Relaxed structures from a DFT study of these cases:
- the reaction Al* + NH3(g) → Al(NH3)* at a top Al atom (originally bonded to 4 F and 2 O) on amorphous AlOF
- the reaction Al(NH3)* + 3 F* → Al vacancy + AlF3(NH3)(g) at a top Al atom (originally bonded to 4 F and 2 O) on amorphous AlOF
- the reaction Al* + 3 F* → Al vacancy + AlF3(g) at a top Al atom (originally bonded to 4 F and 2 O) on amorphous AlOF
- the reaction Al* + 3 F* + NH3(g) → Al vacancy + AlF3(NH3)(g) at a top Al atom (originally bonded to 4 F and 2 O) on amorphous AlOF
- the vacancy left by removing a top Al atom (originally bonded to 4 F and 2 O) and 3 F on amorphous AlOF
- a top Al atom (originally bonded to 4 F and 2 O) carrying 1 NH3 on amorphous AlOF

They can include metastable forms and reference structures, such as a clean host or a free molecule. Learned potentials proposed many of the starting structures, and made any amorphous part.

A slab (Al36F36H3NO36), relaxed in r2SCAN+rVV10 with the first 50 atoms held:
112
Lattice="11.8 0 0 0 11.8 0 0 0 30" pbc="T T F"
F 10.697 7.894 6
F 9.956 0.698 6.312
F 0.081 10.541 6.388
F 7.578 2.884 6.626
F 10.168 3.12 6.922
Al 11.182 9.065 7.038
F 0.736 4.896 7.112
F 4.406 11.67 7.09
F 0.494 1.266 7.216
F 5.581 4.692 7.21
Al 8.903 1.732 7.39
Al 10.992 11.716 7.613
F 3.149 5.864 7.743
O 7.801 0.434 7.751
O 10.007 10.14 7.834
Al 11.315 3.894 7.93
F 7.989 8.231 7.868
F 2.638 10.022 7.952
Al 6.657 3.512 8.078
O 0.449 8.503 8.326
O 5.63 2.116 8.474
Al 1.987 4.706 8.517
Al 3.735 11.307 8.586
O 10.121 1.186 8.706
Al 4.669 5.369 8.722
Al 6.506 0.613 8.793
F 8.25 3.054 8.789
O 0.904 3.211 8.783
F 10.396 4.955 8.819
Al 1.187 1.349 8.881
O 0.516 11.398 8.9
O 2.969 1.115 9.017
O 3.532 3.892 8.958
O 5.281 7.063 9.12
Al 8.951 9.459 9.069
Al 6.886 7.761 9.151
Al 1.305 9.852 9.228
F 1.041 6.029 9.378
O 5.343 11.234 9.398
Al 4.187 2.355 9.492
O 6.14 4.533 9.494
Al 11.675 7.544 9.806
O 9.956 8.141 9.762
O 7.263 9.385 9.835
O 7.86 6.577 10.014
F 2.766 10.49 10.148
Al 9.255 0.782 10.188
F 3.42 5.972 10.242
F 9.342 10.8 10.253
O 7.462 0.971 10.381
F 0.845 1.446 10.614
O 0.764 8.875 10.705
Al 5.928 10.298 10.813
Al 6.981 5.278 10.908
Al 4.429 7.244 10.888
O 4.885 8.922 11.001
O 4.939 2.054 11.065
Al 9.275 7.057 11.078
O 10.993 6.382 11.182
O 10.145 1.225 11.547
Al 6.68 2.14 11.492
F 2.46 3.47 11.529
F 0.044 3.515 11.707
O 7.445 3.714 11.697
O 5.596 6.123 11.692
O 4.701 11.167 11.987
F 2.688 1.118 12.148
Al 1.18 2.17 12.154
O 3.22 7.811 12.232
Al 11.636 5.173 12.264
Al 3.757 9.623 12.289
O 8.29 5.916 12.446
O 9.145 8.277 12.367
Al 0.666 9.361 12.38
F 6.95 9.985 12.352
Al 4.522 1.054 12.602
Al 10.646 0.264 12.841
O 11.008 10.26 12.839
O 2.119 10.262 12.852
O 6.316 1.309 13.024
O 1.428 5.433 12.962
Al 2.866 4.183 13.128
O 0.484 0.865 13.214
F 10.284 4.561 13.205
Al 8.339 4.219 13.251
F 0.715 7.887 13.267
Al 9.298 9.803 13.275
F 4.108 2.919 13.372
Al 5.478 6.074 13.44
F 8.579 2.401 13.486
Al 2.389 6.88 13.493
O 9.042 11.578 13.576
F 1.653 3.016 13.742
O 3.8 5.583 13.672
Al 8.255 7.365 13.692
F 6.483 4.744 13.945
O 6.419 7.501 13.918
F 4.722 9.414 13.87
Al 1.904 11.712 13.875
Al 6.495 9.374 14.027
Al 7.61 0.758 14.116
F 3.583 0.469 14.158
O 8.205 9.087 14.452
F 6.571 11.058 14.63
F 9.2 6.633 14.875
F 2.509 7.481 15.038
N 8.594 4.164 15.235
F 1.372 11.282 15.377
H 9.58 4.052 15.451
H 8.115 3.342 15.614
F 7.673 1.417 15.655
H 8.306 5.001 15.727

A slab (Al36F36H3NO36), relaxed in r2SCAN+rVV10 with the first 50 atoms held:
112
Lattice="11.8 0 0 0 11.8 0 0 0 30" pbc="T T F"
F 10.697 7.894 6
F 9.956 0.698 6.312
F 0.081 10.541 6.388
F 7.578 2.884 6.626
F 10.168 3.12 6.922
Al 11.182 9.065 7.038
F 0.736 4.896 7.112
F 4.406 11.67 7.09
F 0.494 1.266 7.216
F 5.581 4.692 7.21
Al 8.903 1.732 7.39
Al 10.992 11.716 7.613
F 3.149 5.864 7.743
O 7.801 0.434 7.751
O 10.007 10.14 7.834
Al 11.315 3.894 7.93
F 7.989 8.231 7.868
F 2.638 10.022 7.952
Al 6.657 3.512 8.078
O 0.449 8.503 8.326
O 5.63 2.116 8.474
Al 1.987 4.706 8.517
Al 3.735 11.307 8.586
O 10.121 1.186 8.706
Al 4.669 5.369 8.722
Al 6.506 0.613 8.793
F 8.25 3.054 8.789
O 0.904 3.211 8.783
F 10.396 4.955 8.819
Al 1.187 1.349 8.881
O 0.516 11.398 8.9
O 2.969 1.115 9.017
O 3.532 3.892 8.958
O 5.281 7.063 9.12
Al 8.951 9.459 9.069
Al 6.886 7.761 9.151
Al 1.305 9.852 9.228
F 1.041 6.029 9.378
O 5.343 11.234 9.398
Al 4.187 2.355 9.492
O 6.14 4.533 9.494
Al 11.675 7.544 9.806
O 9.956 8.141 9.762
O 7.263 9.385 9.835
O 7.86 6.577 10.014
F 2.766 10.49 10.148
Al 9.255 0.782 10.188
F 3.42 5.972 10.242
F 9.342 10.8 10.253
O 7.462 0.971 10.381
F 0.719 1.456 10.565
O 0.735 8.895 10.722
Al 5.915 10.284 10.786
Al 6.994 5.263 10.912
Al 4.445 7.211 10.922
O 4.992 2.063 11.052
Al 9.273 7.064 11.058
O 4.955 8.878 11.101
O 10.977 6.356 11.16
Al 6.722 2.15 11.495
F 2.413 3.469 11.489
O 9.963 1.161 11.693
O 5.566 6.034 11.71
F 11.791 3.439 11.768
O 7.519 3.69 11.793
F 2.747 1.137 11.905
Al 1.182 2.066 12.117
O 4.736 11.138 12.061
Al 11.61 5.122 12.225
F 7.109 10.383 12.157
O 8.197 5.98 12.291
O 3.263 7.732 12.278
O 9.161 8.207 12.439
Al 0.654 9.368 12.418
Al 3.837 9.539 12.433
Al 4.449 1.069 12.536
O 2.171 10.157 12.917
O 6.364 1.264 13.03
O 1.381 5.376 12.952
Al 10.564 0.365 13.12
O 0.592 0.688 13.062
Al 2.797 4.117 13.107
O 11.032 10.213 13.065
F 10.202 4.627 13.17
F 0.711 7.829 13.218
F 4.102 2.866 13.311
Al 8.309 4.511 13.31
Al 9.368 9.651 13.441
Al 7.208 11.603 13.425
Al 5.379 5.96 13.455
Al 2.341 6.821 13.495
Al 8.09 7.295 13.629
O 8.901 11.353 13.601
F 1.651 2.907 13.707
O 3.728 5.48 13.703
F 6.48 4.691 13.947
Al 1.857 11.594 13.927
O 6.319 7.323 14.006
F 4.732 9.285 13.979
F 3.487 0.504 14.071
F 10.417 1.422 14.484
O 8.15 8.875 14.54
H 9.241 2.447 14.554
N 8.444 3.125 14.638
F 8.64 5.936 14.642
H 7.576 2.593 14.653
F 6.441 10.818 14.747
Al 6.318 8.936 14.881
F 2.432 7.396 15.048
F 1.37 11.221 15.45
H 8.532 3.554 15.557
F 5.929 8.754 16.464

A slab (Al36F36H3NO36), relaxed in r2SCAN+rVV10 with the first 50 atoms held:
112
Lattice="11.8 0 0 0 11.8 0 0 0 30" pbc="T T F"
F 10.697 7.894 6
F 9.956 0.698 6.312
F 0.081 10.541 6.388
F 7.578 2.884 6.626
F 10.168 3.12 6.922
Al 11.182 9.065 7.038
F 0.736 4.896 7.112
F 4.406 11.67 7.09
F 0.494 1.266 7.216
F 5.581 4.692 7.21
Al 8.903 1.732 7.39
Al 10.992 11.716 7.613
F 3.149 5.864 7.743
O 7.801 0.434 7.751
O 10.007 10.14 7.834
Al 11.315 3.894 7.93
F 7.989 8.231 7.868
F 2.638 10.022 7.952
Al 6.657 3.512 8.078
O 0.449 8.503 8.326
O 5.63 2.116 8.474
Al 1.987 4.706 8.517
Al 3.735 11.307 8.586
O 10.121 1.186 8.706
Al 4.669 5.369 8.722
Al 6.506 0.613 8.793
F 8.25 3.054 8.789
O 0.904 3.211 8.783
F 10.396 4.955 8.819
Al 1.187 1.349 8.881
O 0.516 11.398 8.9
O 2.969 1.115 9.017
O 3.532 3.892 8.958
O 5.281 7.063 9.12
Al 8.951 9.459 9.069
Al 6.886 7.761 9.151
Al 1.305 9.852 9.228
F 1.041 6.029 9.378
O 5.343 11.234 9.398
Al 4.187 2.355 9.492
O 6.14 4.533 9.494
Al 11.675 7.544 9.806
O 9.956 8.141 9.762
O 7.263 9.385 9.835
O 7.86 6.577 10.014
F 2.766 10.49 10.148
Al 9.255 0.782 10.188
F 3.42 5.972 10.242
F 9.342 10.8 10.253
O 7.462 0.971 10.381
F 0.719 1.456 10.565
O 0.735 8.895 10.722
Al 5.915 10.284 10.786
Al 6.994 5.263 10.912
Al 4.445 7.211 10.922
O 4.992 2.063 11.052
Al 9.273 7.064 11.058
O 4.955 8.878 11.1
O 10.977 6.356 11.16
Al 6.722 2.15 11.495
F 2.413 3.469 11.489
O 9.963 1.161 11.693
O 5.566 6.034 11.71
F 11.791 3.439 11.768
O 7.519 3.69 11.793
F 2.747 1.137 11.905
Al 1.182 2.066 12.117
O 4.736 11.138 12.061
Al 11.61 5.122 12.225
F 7.108 10.383 12.157
O 8.197 5.98 12.291
O 3.263 7.732 12.278
O 9.161 8.207 12.439
Al 0.654 9.368 12.418
Al 3.837 9.539 12.433
Al 4.449 1.069 12.536
O 2.171 10.157 12.917
O 6.364 1.264 13.03
O 1.381 5.376 12.952
Al 10.564 0.365 13.12
O 0.592 0.688 13.062
Al 2.797 4.117 13.107
O 11.032 10.213 13.065
F 10.202 4.627 13.17
F 0.711 7.829 13.218
F 4.102 2.865 13.311
Al 8.308 4.511 13.31
Al 9.368 9.651 13.441
Al 7.208 11.603 13.425
Al 5.379 5.96 13.455
Al 2.341 6.821 13.495
Al 8.09 7.295 13.629
O 8.901 11.353 13.601
F 1.651 2.907 13.707
O 3.728 5.479 13.703
F 6.48 4.691 13.947
Al 1.857 11.594 13.927
O 6.319 7.323 14.006
F 4.732 9.285 13.979
F 3.487 0.504 14.071
F 10.417 1.421 14.484
O 8.15 8.875 14.54
H 9.24 2.447 14.554
N 8.444 3.125 14.638
F 8.64 5.937 14.642
H 7.576 2.594 14.654
F 6.441 10.818 14.747
Al 6.318 8.936 14.881
F 2.432 7.396 15.048
F 1.37 11.221 15.45
H 8.533 3.555 15.557
F 5.929 8.754 16.464

A slab (Al36F36H3NO36), relaxed in r2SCAN+rVV10 with the first 50 atoms held:
112
Lattice="11.8 0 0 0 11.8 0 0 0 30" pbc="T T F"
F 10.697 7.894 6
F 9.956 0.698 6.312
F 0.081 10.541 6.388
F 7.578 2.884 6.626
F 10.168 3.12 6.922
Al 11.182 9.065 7.038
F 0.736 4.896 7.112
F 4.406 11.67 7.09
F 0.494 1.266 7.216
F 5.581 4.692 7.21
Al 8.903 1.732 7.39
Al 10.992 11.716 7.613
F 3.149 5.864 7.743
O 7.801 0.434 7.751
O 10.007 10.14 7.834
Al 11.315 3.894 7.93
F 7.989 8.231 7.868
F 2.638 10.022 7.952
Al 6.657 3.512 8.078
O 0.449 8.503 8.326
O 5.63 2.116 8.474
Al 1.987 4.706 8.517
Al 3.735 11.307 8.586
O 10.121 1.186 8.706
Al 4.669 5.369 8.722
Al 6.506 0.613 8.793
F 8.25 3.054 8.789
O 0.904 3.211 8.783
F 10.396 4.955 8.819
Al 1.187 1.349 8.881
O 0.516 11.398 8.9
O 2.969 1.115 9.017
O 3.532 3.892 8.958
O 5.281 7.063 9.12
Al 8.951 9.459 9.069
Al 6.886 7.761 9.151
Al 1.305 9.852 9.228
F 1.041 6.029 9.378
O 5.343 11.234 9.398
Al 4.187 2.355 9.492
O 6.14 4.533 9.494
Al 11.675 7.544 9.806
O 9.956 8.141 9.762
O 7.263 9.385 9.835
O 7.86 6.577 10.014
F 2.766 10.49 10.148
Al 9.255 0.782 10.188
F 3.42 5.972 10.242
F 9.342 10.8 10.253
O 7.462 0.971 10.381
F 0.71 1.437 10.592
O 0.827 8.826 10.686
Al 5.937 10.295 10.805
Al 6.992 5.265 10.908
Al 4.455 7.206 10.932
O 4.973 2.032 11.077
Al 9.266 7.101 11.103
O 4.993 8.87 11.126
O 10.976 6.363 11.155
Al 6.719 2.129 11.512
F 2.391 3.399 11.508
O 9.919 1.191 11.714
O 5.551 6.003 11.717
F 11.758 3.441 11.8
O 7.517 3.682 11.784
F 2.665 1.068 12.033
O 4.729 11.127 12.049
Al 1.134 2.076 12.15
F 7.197 10.483 12.118
Al 11.611 5.154 12.234
O 8.145 5.995 12.289
O 3.27 7.729 12.279
Al 0.721 9.285 12.37
Al 3.844 9.536 12.429
O 9.206 8.166 12.541
Al 4.466 1.028 12.575
O 11.058 10.168 12.697
Al 10.612 0.064 12.808
O 1.397 5.345 12.943
O 2.166 10.174 12.905
O 6.459 1.209 13.038
Al 2.795 4.083 13.114
O 0.448 0.75 13.17
F 10.203 4.68 13.185
F 0.761 7.776 13.199
F 4.093 2.815 13.33
Al 8.275 4.55 13.304
Al 5.378 5.908 13.466
Al 2.364 6.796 13.498
Al 7.37 11.557 13.481
F 1.635 2.892 13.739
O 3.729 5.433 13.703
Al 8.032 7.322 13.653
O 9.107 11.35 13.741
H 9.122 2.291 13.83
Al 9.596 9.486 13.756
Al 1.85 11.612 13.911
F 6.479 4.613 13.95
F 4.703 9.313 13.984
F 3.512 0.461 14.114
O 6.253 7.274 14.056
N 8.603 2.966 14.395
O 7.983 8.924 14.488
F 8.562 5.886 14.638
H 7.72 2.528 14.655
F 6.438 10.88 14.75
Al 6.239 8.938 14.894
F 2.498 7.374 15.043
F 10.612 8.925 14.955
H 9.137 3.145 15.242
F 1.344 11.309 15.441
F 5.807 8.806 16.471
